Relaxed structures from a DFT study of atomic Br adsorbed on Si-terminated TiSi(210) (axes b < c < a)

They can include metastable forms and reference structures, such as a clean host or a free molecule. Learned potentials proposed many of the starting structures, and made any amorphous part.

A slab (BrSi32Ti32), relaxed in rev-vdW-DF2 with the first 36 atoms held:
65
Lattice="10.9641 0 0 -4.5495 8.8918 0 0 0 22.5" pbc="T T F"
Si -0.157 1.901 6
Si 4.657 3.206 6
Si -2.432 6.347 6
Si 2.382 7.652 6
Ti 2.087 3.151 6.142
Ti 6.984 4.295 6.142
Ti -0.188 7.597 6.142
Ti 4.709 8.741 6.142
Ti 1.447 0.019 6.636
Ti 6.344 1.162 6.636
Ti -0.828 4.465 6.636
Ti 4.069 5.608 6.636
Si 3.774 1.107 6.778
Si 8.588 2.413 6.778
Si 1.499 5.553 6.778
Si 6.313 6.859 6.778
Si 8.401 0.67 8.426
Si 2.251 1.975 8.426
Si 6.126 5.116 8.426
Si -0.024 6.421 8.426
Ti -0.319 1.92 8.568
Ti 4.578 3.064 8.568
Ti -2.594 6.366 8.568
Ti 2.303 7.51 8.568
Ti 7.73 3.234 9.062
Ti 1.663 4.377 9.062
Ti 5.455 7.68 9.062
Ti -0.612 8.823 9.062
Si 6.182 1.181 9.204
Si -0.907 4.322 9.204
Si 3.907 5.627 9.204
Si -3.182 8.768 9.204
Si -0.155 0.744 10.852
Si 3.72 3.885 10.852
Si -2.43 5.19 10.852
Si 1.445 8.331 10.852
Ti 2.172 1.828 11.034
Ti 5.954 5.141 11.018
Ti -0.103 6.271 11.032
Ti 8.236 0.687 11.052
Ti 5.319 2.007 11.502
Ti -0.75 3.142 11.511
Ti 3.052 6.448 11.5
Ti -3.012 7.588 11.499
Si 7.623 3.139 11.626
Si 1.518 4.348 11.622
Si -0.754 8.801 11.618
Si 5.367 7.564 11.7
Ti 3.579 3.927 13.349
Ti 1.318 8.38 13.349
Ti -0.212 0.652 13.356
Ti -2.474 5.083 13.351
Si 1.305 2.733 13.532
Si 6.172 3.926 13.477
Si -0.963 7.185 13.517
Si 3.905 8.371 13.534
Ti 2.941 0.837 13.761
Ti 7.864 1.911 13.774
Ti 0.642 5.274 13.758
Si 2.893 6.309 14.143
Ti 5.579 6.338 14.067
Si -3.187 7.675 14.146
Si 5.234 1.861 14.179
Si -0.938 3.185 14.19
Br 5.592 6.017 16.459

A slab (BrSi32Ti32), relaxed in rev-vdW-DF2 with the first 36 atoms held:
65
Lattice="10.9641 0 0 -4.5495 8.8918 0 0 0 22.5" pbc="T T F"
Si -0.157 1.901 6
Si 4.657 3.206 6
Si -2.432 6.347 6
Si 2.382 7.652 6
Ti 2.087 3.151 6.142
Ti 6.984 4.295 6.142
Ti -0.188 7.597 6.142
Ti 4.709 8.741 6.142
Ti 1.447 0.019 6.636
Ti 6.344 1.162 6.636
Ti -0.828 4.465 6.636
Ti 4.069 5.608 6.636
Si 3.774 1.107 6.778
Si 8.588 2.413 6.778
Si 1.499 5.553 6.778
Si 6.313 6.859 6.778
Si 8.401 0.67 8.426
Si 2.251 1.975 8.426
Si 6.126 5.116 8.426
Si -0.024 6.421 8.426
Ti -0.319 1.92 8.568
Ti 4.578 3.064 8.568
Ti -2.594 6.366 8.568
Ti 2.303 7.51 8.568
Ti 7.73 3.234 9.062
Ti 1.663 4.377 9.062
Ti 5.455 7.68 9.062
Ti -0.612 8.823 9.062
Si 6.182 1.181 9.204
Si -0.907 4.322 9.204
Si 3.907 5.627 9.204
Si -3.182 8.768 9.204
Si -0.155 0.744 10.852
Si 3.72 3.885 10.852
Si -2.43 5.19 10.852
Si 1.445 8.331 10.852
Ti 8.234 0.705 11.017
Ti 2.167 1.825 11.047
Ti 5.959 5.13 11.046
Ti -0.101 6.275 11.032
Ti 5.321 1.998 11.511
Ti -0.748 3.143 11.496
Ti 3.045 6.437 11.491
Ti -3.02 7.587 11.5
Si 1.517 4.345 11.622
Si 5.355 7.58 11.609
Si -0.76 8.797 11.623
Si 7.631 3.128 11.677
Ti -2.53 5.133 13.341
Ti 1.296 8.37 13.347
Ti -0.269 0.642 13.42
Ti 3.592 3.923 13.356
Si 3.851 8.319 13.371
Si 6.177 3.918 13.547
Si -0.985 7.191 13.527
Si 1.305 2.744 13.558
Ti 0.685 5.319 13.748
Ti 2.934 0.839 13.764
Ti 5.586 6.354 13.761
Ti 7.924 1.897 13.924
Si -0.918 3.374 14.074
Si 5.238 1.843 14.194
Si 2.976 6.295 14.188
Si -3.227 7.657 14.181
Br 9.382 1.049 15.905

A slab (BrSi32Ti32), relaxed in rev-vdW-DF2 with the first 36 atoms held:
65
Lattice="10.9641 0 0 -4.5495 8.8918 0 0 0 22.5" pbc="T T F"
Si -0.157 1.901 6
Si 4.657 3.206 6
Si -2.432 6.347 6
Si 2.382 7.652 6
Ti 2.087 3.151 6.142
Ti 6.984 4.295 6.142
Ti -0.188 7.597 6.142
Ti 4.709 8.741 6.142
Ti 1.447 0.019 6.636
Ti 6.344 1.162 6.636
Ti -0.828 4.465 6.636
Ti 4.069 5.608 6.636
Si 3.774 1.107 6.778
Si 8.588 2.413 6.778
Si 1.499 5.553 6.778
Si 6.313 6.859 6.778
Si 8.401 0.67 8.426
Si 2.251 1.975 8.426
Si 6.126 5.116 8.426
Si -0.024 6.421 8.426
Ti -0.319 1.92 8.568
Ti 4.578 3.064 8.568
Ti -2.594 6.366 8.568
Ti 2.303 7.51 8.568
Ti 7.73 3.234 9.062
Ti 1.663 4.377 9.062
Ti 5.455 7.68 9.062
Ti -0.612 8.823 9.062
Si 6.182 1.181 9.204
Si -0.907 4.322 9.204
Si 3.907 5.627 9.204
Si -3.182 8.768 9.204
Si -0.155 0.744 10.852
Si 3.72 3.885 10.852
Si -2.43 5.19 10.852
Si 1.445 8.331 10.852
Ti 8.233 0.714 11.013
Ti 2.172 1.816 11.038
Ti 5.951 5.152 11.043
Ti -0.093 6.261 11.021
Ti 5.318 2.008 11.513
Ti -0.753 3.142 11.5
Ti 3.043 6.435 11.49
Ti -3.01 7.578 11.495
Si 7.614 3.15 11.636
Si 1.516 4.331 11.624
Si -0.752 8.794 11.606
Si 5.358 7.574 11.652
Ti 1.295 8.392 13.349
Ti -0.24 0.582 13.447
Ti 3.573 3.935 13.355
Ti -2.47 5.085 13.354
Si 3.815 8.373 13.365
Si 1.298 2.701 13.529
Si 6.167 3.958 13.527
Si -0.912 7.151 13.466
Ti 2.954 0.81 13.76
Ti 7.848 1.909 13.776
Ti 0.67 5.246 13.77
Ti 5.592 6.439 13.909
Si -3.08 7.593 14.148
Si 5.229 1.869 14.195
Si -0.945 3.177 14.18
Si 2.929 6.313 14.167
Br 5.597 8.167 15.934
